Relaxed structures: Pnma CoB(001) on P42/mnm Ti2N(110)

4 cells of CoB(001) on 3 of Ti2N(110), with [010] along [001]; the film is strained by +2.5% and −0.6% in the plane and −0.4% along its normal. The learned potential PET-MAD placed the film on the substrate, for up to three pairs of terminations. DFT then relaxed up to 6 Å on each side of the interface, with the rest of the substrate held and the rest of the film rigid, and the same atoms of each slab alone.

The interface (48 B, 48 Co, 24 N and 48 Ti atoms), relaxed in r2SCAN+rVV10:
168
Lattice="3.0236 0 0 0 20.9298 0 0 0 38.4" pbc="T T F"
N 3.022 6.972 7.183
N 3.022 13.948 7.183
N 3.022 20.925 7.183
Ti 1.511 1.412 7.401
N 1.51 3.483 7.385
Ti 1.512 5.556 7.402
Ti 1.511 8.388 7.401
N 1.51 10.46 7.385
Ti 1.512 12.533 7.402
Ti 1.511 15.365 7.401
N 1.51 17.436 7.385
Ti 1.512 19.509 7.402
Ti 0 3.485 8.652
Ti 0 10.462 8.652
Ti 0 17.439 8.652
Ti 0 6.972 9.343
Ti 0 13.949 9.343
Ti 0 20.926 9.343
N 3.023 3.486 10.734
N 3.023 10.463 10.734
N 3.023 17.439 10.734
Ti 1.512 2.065 10.757
Ti 1.511 4.904 10.759
N 1.512 6.972 10.765
Ti 1.512 9.042 10.757
Ti 1.511 11.881 10.759
N 1.512 13.948 10.765
Ti 1.512 16.018 10.757
Ti 1.511 18.857 10.759
N 1.512 20.925 10.765
Ti 0 0 12.153
Ti 0 6.977 12.153
Ti 0 13.953 12.153
Ti 0 3.488 12.803
Ti 0 10.465 12.803
Ti 0 17.442 12.803
N 0 0 14.222
Ti 1.512 1.419 14.222
N 1.512 3.488 14.222
Ti 1.512 5.558 14.222
N 0 6.977 14.222
Ti 1.512 8.396 14.222
N 1.512 10.465 14.222
Ti 1.512 12.534 14.222
N 0 13.953 14.222
Ti 1.512 15.372 14.222
N 1.512 17.442 14.222
Ti 1.512 19.511 14.222
Ti 2.998 3.408 15.567
Ti 0.013 10.358 15.666
Ti 0.012 17.573 15.676
Ti 3.012 13.939 16.189
Ti 0.013 7.174 16.34
Ti 0.002 20.84 16.433
Ti 1.415 4.973 17.349
Ti 1.544 11.869 17.501
Ti 1.54 16.018 17.463
Ti 1.444 2.095 17.61
N 2.937 3.527 17.584
N 1.474 13.942 17.564
N 1.566 7.025 17.765
N 0.047 10.47 17.76
N 0.048 17.438 17.767
N 1.533 20.924 17.935
Ti 1.577 9.086 18.184
Ti 1.567 18.793 18.32
Ti 2.963 13.908 18.894
Ti 0.113 6.733 19.185
Ti 0.039 0.319 19.361
Ti 2.298 4.011 19.495
Ti 0.136 11.134 19.748
Ti 0.121 16.578 19.704
B 1.768 2.013 20.71
Co 0.164 19.253 20.747
B 1.686 7.572 20.804
Co 0.176 8.929 20.794
B 1.727 12.737 20.829
B 1.667 17.945 20.758
Co 0.369 3.448 21.074
Co 0.272 14.15 21.055
Co 1.736 5.61 21.63
Co 1.735 0.225 21.707
B 0.239 1.606 21.71
B 0.196 7.041 21.681
Co 1.719 10.877 21.804
B 0.221 12.299 21.827
Co 1.711 16.124 21.849
B 0.188 17.522 21.82
Co 1.717 8.206 22.728
B 0.208 9.696 22.747
Co 1.707 18.662 22.738
B 0.213 20.117 22.717
Co 1.828 2.901 22.834
B 0.26 4.46 22.77
Co 1.762 13.44 22.854
B 0.221 14.981 22.863
Co 0.236 1.016 23.7
B 1.761 4.811 23.675
Co 0.219 6.318 23.669
B 1.726 10.04 23.713
Co 0.222 11.532 23.745
Co 0.212 16.823 23.749
B 1.733 20.488 23.699
B 1.735 15.294 23.769
B 1.751 2.17 24.686
Co 0.256 3.699 24.694
B 1.735 7.412 24.664
Co 0.219 8.908 24.673
B 1.74 12.646 24.706
Co 0.231 14.152 24.73
B 1.732 17.901 24.695
Co 0.217 19.387 24.674
Co 1.739 0.341 25.646
B 0.228 1.834 25.646
Co 1.739 5.574 25.646
B 0.228 7.067 25.646
Co 1.739 10.806 25.646
B 0.228 12.299 25.646
Co 1.739 16.038 25.646
B 0.228 17.532 25.646
Co 1.739 2.959 26.615
B 0.228 4.451 26.615
Co 1.739 8.191 26.615
B 0.228 9.684 26.615
Co 1.739 13.424 26.615
B 0.228 14.916 26.615
Co 1.739 18.656 26.615
B 0.228 20.148 26.615
Co 0.228 1.066 27.535
Co 0.228 6.299 27.535
Co 0.228 11.531 27.535
Co 0.228 16.764 27.535
B 1.739 4.803 27.564
B 1.739 10.036 27.564
B 1.739 15.268 27.564
B 1.739 20.501 27.564
B 1.738 2.219 28.521
Co 0.227 3.671 28.543
B 1.738 7.451 28.521
Co 0.227 8.903 28.543
B 1.738 12.684 28.521
Co 0.227 14.136 28.543
B 1.738 17.916 28.521
Co 0.227 19.368 28.543
Co 1.74 0.398 29.413
Co 1.74 5.631 29.413
Co 1.74 10.863 29.413
Co 1.74 16.096 29.413
B 0.227 1.803 29.484
B 0.227 7.036 29.484
B 0.227 12.268 29.484
B 0.227 17.5 29.484
Co 1.737 2.941 30.451
Co 1.737 8.173 30.451
Co 1.737 13.405 30.451
Co 1.737 18.638 30.451
B 0.226 4.271 30.646
B 0.226 9.504 30.646
B 0.226 14.736 30.646
B 0.226 19.969 30.646
Co 0.229 0.889 31.284
B 1.738 4.843 31.27
Co 0.229 6.122 31.284
B 1.738 10.075 31.27
Co 0.229 11.354 31.284
B 1.738 15.308 31.27
Co 0.229 16.587 31.284
B 1.738 20.54 31.27

The strained slab of Pnma CoB(001) alone (48 B and 48 Co atoms), relaxed in r2SCAN+rVV10:
96
Lattice="3.0236 0 0 0 20.9298 0 0 0 24" pbc="T T F"
B 1.728 2.141 6.847
B 1.728 7.373 6.847
B 1.728 12.606 6.847
B 1.728 17.838 6.847
Co 0.217 3.444 6.856
Co 0.217 8.676 6.857
Co 0.217 13.909 6.856
Co 0.217 19.141 6.856
B 0.217 1.56 7.424
B 0.217 6.792 7.423
B 0.217 12.025 7.423
B 0.217 17.257 7.424
Co 1.728 0.237 7.632
Co 1.728 5.47 7.632
Co 1.728 10.702 7.632
Co 1.728 15.935 7.632
B 0.217 4.408 8.639
B 0.217 9.641 8.639
B 0.217 14.873 8.639
B 0.217 20.105 8.639
Co 1.728 3.035 8.705
Co 1.728 8.268 8.705
Co 1.728 13.5 8.705
Co 1.728 18.733 8.705
Co 0.217 1.06 9.561
B 1.728 4.853 9.607
Co 0.217 6.292 9.561
B 1.728 10.085 9.607
Co 0.217 11.525 9.561
B 1.728 15.318 9.607
Co 0.217 16.757 9.561
B 1.728 20.55 9.607
B 1.728 2.184 10.558
Co 0.217 3.682 10.579
B 1.728 7.416 10.558
Co 0.217 8.915 10.579
B 1.728 12.649 10.558
Co 0.217 14.147 10.579
B 1.728 17.881 10.558
Co 0.217 19.38 10.579
Co 1.728 0.34 11.517
B 0.217 1.833 11.517
Co 1.728 5.572 11.517
B 0.217 7.066 11.517
Co 1.728 10.805 11.517
B 0.217 12.298 11.517
Co 1.728 16.037 11.517
B 0.217 17.53 11.517
Co 1.728 2.958 12.485
B 0.217 4.45 12.486
Co 1.728 8.19 12.485
B 0.217 9.682 12.486
Co 1.728 13.423 12.485
B 0.217 14.915 12.486
Co 1.728 18.655 12.485
B 0.217 20.147 12.486
Co 0.217 1.065 13.405
B 1.728 4.802 13.435
Co 0.217 6.298 13.405
B 1.728 10.035 13.435
Co 0.217 11.53 13.405
B 1.728 15.267 13.435
Co 0.217 16.762 13.405
B 1.728 20.5 13.435
B 1.727 2.218 14.392
Co 0.215 3.67 14.414
B 1.727 7.45 14.392
Co 0.215 8.902 14.414
B 1.727 12.683 14.392
Co 0.215 14.135 14.414
B 1.727 17.915 14.392
Co 0.215 19.367 14.414
Co 1.729 0.397 15.283
Co 1.729 5.63 15.283
Co 1.729 10.862 15.283
Co 1.729 16.095 15.283
B 0.216 1.802 15.354
B 0.216 7.035 15.354
B 0.216 12.267 15.354
B 0.216 17.499 15.354
Co 1.726 2.94 16.321
Co 1.726 8.172 16.321
Co 1.726 13.404 16.321
Co 1.726 18.637 16.321
B 0.215 4.27 16.517
B 0.215 9.503 16.517
B 0.215 14.735 16.517
B 0.215 19.968 16.517
B 1.727 4.842 17.14
B 1.727 10.074 17.14
B 1.727 15.307 17.14
B 1.727 20.539 17.14
Co 0.218 0.888 17.154
Co 0.218 6.121 17.154
Co 0.218 11.353 17.154
Co 0.218 16.586 17.154

The interface (48 B, 48 Co, 24 N and 48 Ti atoms), relaxed in r2SCAN+rVV10:
168
Lattice="3.0236 0 0 0 20.9298 0 0 0 38.4" pbc="T T F"
N 3.022 6.972 7.158
N 3.022 13.948 7.158
N 3.022 20.925 7.158
Ti 1.511 1.412 7.377
N 1.51 3.483 7.36
Ti 1.512 5.556 7.377
Ti 1.511 8.388 7.377
N 1.51 10.46 7.36
Ti 1.512 12.533 7.377
Ti 1.511 15.365 7.377
N 1.51 17.436 7.36
Ti 1.512 19.509 7.377
Ti 0 3.485 8.627
Ti 0 10.462 8.627
Ti 0 17.439 8.627
Ti 0 6.972 9.318
Ti 0 13.949 9.318
Ti 0 20.926 9.318
Ti 1.512 2.065 10.732
N 3.023 3.486 10.709
Ti 1.511 4.904 10.734
N 1.512 6.972 10.74
Ti 1.512 9.042 10.732
N 3.023 10.463 10.709
Ti 1.511 11.881 10.734
N 1.512 13.948 10.74
Ti 1.512 16.018 10.732
N 3.023 17.439 10.709
Ti 1.511 18.857 10.734
N 1.512 20.925 10.74
Ti 0 0 12.129
Ti 0 6.977 12.129
Ti 0 13.953 12.129
Ti 0 3.488 12.779
Ti 0 10.465 12.779
Ti 0 17.442 12.779
N 0 0 14.198
Ti 1.512 1.419 14.198
N 1.512 3.488 14.198
Ti 1.512 5.558 14.198
N 0 6.977 14.198
Ti 1.512 8.396 14.198
N 1.512 10.465 14.198
Ti 1.512 12.534 14.198
N 0 13.953 14.198
Ti 1.512 15.372 14.198
N 1.512 17.442 14.198
Ti 1.512 19.511 14.198
Ti 0 3.474 15.598
Ti 0 10.35 15.637
Ti 0 17.573 15.628
Ti 0 13.95 16.172
Ti 0 7.094 16.312
Ti 0 20.812 16.354
Ti 1.512 16.011 17.404
Ti 1.512 11.929 17.473
Ti 1.512 2.042 17.645
Ti 1.512 4.872 17.628
N 0 10.481 17.648
N 1.512 13.971 17.552
N 0 3.462 17.651
N 1.512 6.982 17.717
N 0 17.436 17.687
N 1.512 20.864 17.826
Ti 1.512 9.097 18.222
Ti 1.512 18.795 18.239
Ti 0 13.967 18.886
Ti 0 6.801 19.127
Ti 0 0.196 19.266
Ti 0 11.122 19.589
Ti 0 16.65 19.585
Ti 0 3.45 19.716
B 0 8.902 20.25
B 0 19.104 20.339
Co 1.512 1.756 20.619
Co 1.512 5.364 20.685
Co 1.512 7.773 20.849
Co 1.512 12.697 20.888
Co 1.512 17.814 20.945
B 0 14.088 21.082
Co 1.512 10.126 21.311
Co 1.512 20.258 21.394
B 0 0.877 21.65
Co 1.512 15.235 21.579
B 0 4.56 21.699
B 0 6.392 21.659
B 0 11.51 21.853
B 0 16.761 21.916
B 1.512 1.191 22.587
Co 0 2.849 22.628
B 1.512 6.671 22.62
Co 0 8.188 22.732
B 1.512 11.753 22.756
Co 0 13.325 22.823
B 1.512 17.028 22.8
Co 0 18.622 22.756
Co 0 0.216 23.607
Co 0 5.359 23.561
B 1.512 19.669 23.624
B 1.512 3.891 23.674
B 1.512 9.192 23.672
Co 0 10.672 23.671
B 1.512 14.417 23.71
Co 0 15.883 23.704
Co 1.512 2.048 24.597
B 0 3.557 24.617
Co 1.512 7.294 24.605
B 0 8.828 24.635
Co 1.512 17.812 24.648
B 0 19.328 24.632
Co 1.512 12.54 24.66
B 0 14.063 24.689
B 0.001 0.971 25.59
Co 1.511 4.711 25.59
B 0.001 6.203 25.59
Co 1.511 9.944 25.59
B 0.001 11.436 25.59
Co 1.511 15.176 25.59
B 0.001 16.668 25.59
Co 1.511 20.409 25.59
B 1.511 1.318 26.554
Co 0 2.812 26.55
B 1.511 6.551 26.554
Co 0 8.044 26.55
B 1.511 11.783 26.554
Co 0 13.277 26.55
B 1.511 17.015 26.554
Co 0 18.509 26.55
Co 3.023 0.208 27.512
B 1.512 3.931 27.507
Co 3.023 5.44 27.512
B 1.512 9.164 27.507
Co 3.023 10.673 27.512
B 1.512 14.396 27.507
Co 3.023 15.905 27.512
B 1.512 19.629 27.507
Co 1.511 2.081 28.463
B 0.001 3.578 28.46
Co 1.511 7.314 28.463
B 0.001 8.81 28.46
Co 1.511 12.546 28.463
B 0.001 14.043 28.46
Co 1.511 17.779 28.463
B 0.001 19.275 28.46
Co 1.511 4.725 29.372
Co 1.511 9.958 29.372
Co 1.511 15.19 29.372
Co 1.511 20.422 29.372
B 0 1.002 29.464
B 0 6.234 29.464
B 0 11.466 29.464
B 0 16.699 29.464
B 1.511 1.332 30.429
B 1.511 6.565 30.429
B 1.511 11.797 30.429
B 1.511 17.03 30.429
Co 0.001 2.844 30.451
Co 0.001 8.077 30.451
Co 0.001 13.309 30.451
Co 0.001 18.542 30.451
Co 3.022 0.047 31.224
B 1.511 3.928 31.189
Co 3.022 5.28 31.224
B 1.511 9.16 31.189
Co 3.022 10.512 31.224
B 1.511 14.393 31.189
Co 3.022 15.745 31.224
B 1.511 19.625 31.189

The strained slab of Pnma CoB(001) alone (48 B and 48 Co atoms), relaxed in r2SCAN+rVV10:
96
Lattice="3.0236 0 0 0 20.9298 0 0 0 24" pbc="T T F"
Co 1.513 2.203 6.831
Co 1.513 7.436 6.831
Co 1.513 12.668 6.831
Co 1.513 17.901 6.831
B 0.001 3.581 6.891
B 0.001 8.814 6.891
B 0.001 14.046 6.891
B 0.001 19.279 6.891
B 0.001 0.922 7.608
Co 1.513 4.627 7.633
B 0.001 6.154 7.608
Co 1.513 9.86 7.633
B 0.001 11.387 7.608
Co 1.513 15.092 7.633
B 0.001 16.619 7.608
Co 1.513 20.325 7.633
B 1.513 1.26 8.598
B 1.513 6.492 8.598
B 1.513 11.725 8.598
B 1.513 16.957 8.598
Co 0.001 2.777 8.697
Co 0.001 8.01 8.697
Co 0.001 13.242 8.697
Co 0.001 18.474 8.697
Co 0.001 0.203 9.574
B 1.513 3.921 9.601
Co 0.001 5.435 9.574
B 1.513 9.154 9.601
Co 0.001 10.668 9.574
B 1.513 14.386 9.601
Co 0.001 15.9 9.574
B 1.513 19.619 9.601
Co 1.513 2.06 10.569
B 0.001 3.581 10.566
Co 1.513 7.292 10.569
B 0.001 8.813 10.566
Co 1.513 12.525 10.569
B 0.001 14.046 10.566
Co 1.513 17.757 10.569
B 0.001 19.278 10.566
B 0.002 0.957 11.518
Co 1.512 4.697 11.518
B 0.002 6.189 11.518
Co 1.512 9.929 11.518
B 0.002 11.421 11.518
Co 1.512 15.162 11.518
B 0.002 16.654 11.518
Co 1.512 20.394 11.518
B 1.512 1.304 12.483
Co 0.001 2.797 12.479
B 1.512 6.536 12.483
Co 0.001 8.03 12.479
B 1.512 11.769 12.483
Co 0.001 13.262 12.479
B 1.512 17.001 12.483
Co 0.001 18.495 12.479
Co 0 0.193 13.441
B 1.512 3.917 13.435
Co 0 5.426 13.441
B 1.512 9.149 13.435
Co 0 10.658 13.441
B 1.512 14.382 13.435
Co 0 15.891 13.441
B 1.512 19.614 13.435
Co 1.512 2.067 14.391
B 0.002 3.564 14.388
Co 1.512 7.299 14.391
B 0.002 8.796 14.388
Co 1.512 12.532 14.391
B 0.002 14.028 14.388
Co 1.512 17.764 14.391
B 0.002 19.261 14.388
Co 1.512 4.711 15.3
Co 1.512 9.943 15.3
Co 1.512 15.176 15.3
Co 1.512 20.408 15.3
B 0.001 0.987 15.392
B 0.001 6.22 15.392
B 0.001 11.452 15.392
B 0.001 16.685 15.392
B 1.512 1.318 16.357
Co 0.002 2.83 16.379
B 1.512 6.55 16.357
Co 0.002 8.062 16.379
B 1.512 11.783 16.357
Co 0.002 13.295 16.379
B 1.512 17.015 16.357
Co 0.002 18.527 16.379
B 1.512 3.913 17.117
B 1.512 9.146 17.117
B 1.512 14.378 17.117
B 1.512 19.611 17.117
Co 3.023 0.033 17.152
Co 3.023 5.265 17.152
Co 3.023 10.498 17.152
Co 3.023 15.73 17.152

The interface (48 B, 48 Co, 24 N and 48 Ti atoms), relaxed in r2SCAN+rVV10:
168
Lattice="3.0236 0 0 0 20.9298 0 0 0 38.4" pbc="T T F"
Ti 0 6.96 6.847
Ti 0 13.937 6.847
Ti 0 20.914 6.847
N 0 3.478 8.121
N 1.512 6.969 8.137
N 0 10.454 8.121
N 1.512 13.946 8.137
N 0 17.431 8.121
N 1.512 20.923 8.137
Ti 1.512 2.092 8.215
Ti 1.513 4.868 8.218
Ti 1.512 9.069 8.215
Ti 1.513 11.845 8.218
Ti 1.512 16.046 8.215
Ti 1.513 18.822 8.218
Ti 0 6.971 9.577
Ti 0 13.948 9.577
Ti 0 20.924 9.577
Ti 3.023 3.485 10.248
Ti 3.023 10.462 10.248
Ti 3.023 17.438 10.248
Ti 1.512 1.412 11.646
Ti 1.512 5.558 11.646
N 0 6.974 11.642
Ti 1.512 8.388 11.646
Ti 1.512 12.534 11.646
N 0 13.951 11.642
Ti 1.512 15.365 11.646
Ti 1.512 19.511 11.646
N 0 20.927 11.642
N 1.512 3.483 11.655
N 1.512 10.46 11.655
N 1.512 17.437 11.655
Ti 0 3.488 13.054
Ti 0 10.465 13.054
Ti 0 17.442 13.054
Ti 0 0 13.704
Ti 0 6.977 13.704
Ti 0 13.953 13.704
Ti 1.512 9.071 15.028
Ti 1.512 2.035 15.096
N 0 3.478 15.111
N 1.512 7.004 15.07
N 0 10.469 15.122
Ti 1.512 11.856 15.138
N 1.512 13.93 15.11
N 0 17.434 15.122
Ti 1.512 18.862 15.075
Ti 1.512 4.896 15.164
Ti 1.512 16.019 15.151
N 1.512 20.911 15.215
Ti 0 7.131 16.456
Ti 0 13.86 16.53
Ti 0 20.911 16.654
Ti 0 3.361 17.163
Ti 0.001 10.333 17.218
Ti 0.001 17.5 17.193
Ti 1.512 5.596 18.196
Ti 1.512 15.202 18.434
N 0 6.878 18.497
N 1.513 17.36 18.534
N 1.512 3.529 18.56
N 1.512 10.332 18.612
N 0.001 0.029 18.735
Ti 1.512 12.479 18.675
N 0.001 13.847 18.693
Ti 1.512 8.234 18.936
Ti 1.512 1.451 18.976
Ti 1.512 19.498 19.213
Ti 0.001 16.944 19.845
Ti 0 4.101 19.854
Ti 0.001 10.465 20.02
Co 0.001 13.362 20.771
B 1.513 12.056 21.071
B 1.513 6.928 21.172
Co 0.001 8.283 21.225
Co 0.001 18.848 21.294
B 1.513 1.452 21.361
Co 0.001 2.714 21.366
B 1.513 17.553 21.398
B 0.001 6.372 21.928
B 0.001 0.88 22.02
Co 1.513 4.987 21.987
Co 1.513 15.554 21.959
B 0.001 11.753 22.073
Co 1.513 20.56 22.148
Co 1.513 10.281 22.15
B 0.001 17.012 22.188
B 0.001 14.363 22.9
Co 1.513 12.88 22.982
B 0.001 3.861 23.085
Co 1.513 7.658 23.113
B 0.001 9.135 23.093
Co 1.513 2.433 23.187
Co 1.513 18.148 23.243
B 0.001 19.595 23.212
B 1.513 14.708 23.91
B 1.513 4.288 24.026
Co 0.001 5.742 23.999
Co 0.001 16.176 24.018
Co 0.001 0.518 24.066
B 1.513 9.495 24.061
Co 0.001 11.016 24.052
B 1.513 19.967 24.128
Co 0.001 13.62 24.941
B 1.513 1.634 25.029
Co 0.001 3.142 25.032
B 1.513 6.855 25.001
Co 0.001 8.358 25.017
B 1.513 12.125 24.986
B 1.513 17.302 25.043
Co 0.001 18.821 25.086
B 0.002 1.282 25.973
Co 1.513 5.021 25.972
B 0.002 6.514 25.973
Co 1.513 10.254 25.972
B 0.002 11.747 25.973
Co 1.513 15.486 25.972
B 0.002 16.979 25.973
Co 1.513 20.719 25.972
Co 1.513 2.406 26.941
B 0.002 3.899 26.941
Co 1.513 7.639 26.941
B 0.002 9.131 26.941
Co 1.513 12.871 26.941
B 0.002 14.364 26.941
Co 1.513 18.104 26.941
B 0.002 19.596 26.941
Co 0.001 0.514 27.861
B 1.513 4.251 27.89
Co 0.001 5.746 27.861
B 1.513 9.484 27.89
Co 0.001 10.979 27.861
B 1.513 14.716 27.89
Co 0.001 16.211 27.861
B 1.513 19.949 27.89
B 1.512 1.667 28.847
B 1.512 6.899 28.847
B 1.512 12.131 28.847
B 1.512 17.364 28.847
Co 0 3.119 28.869
Co 0 8.351 28.869
Co 0 13.583 28.869
Co 0 18.816 28.869
Co 1.514 5.078 29.739
Co 1.514 10.311 29.739
Co 1.514 15.543 29.739
Co 1.514 20.776 29.739
B 0.001 1.251 29.81
B 0.001 6.483 29.81
B 0.001 11.716 29.81
B 0.001 16.948 29.81
Co 1.511 2.388 30.777
Co 1.511 7.621 30.777
Co 1.511 12.853 30.777
Co 1.511 18.086 30.777
B 3.023 3.719 30.972
B 3.023 8.951 30.972
B 3.023 14.184 30.972
B 3.023 19.416 30.972
Co 0.003 0.337 31.61
B 1.512 4.291 31.596
Co 0.003 5.57 31.61
B 1.512 9.523 31.596
Co 0.003 10.802 31.61
B 1.512 14.756 31.596
Co 0.003 16.035 31.61
B 1.512 19.988 31.596
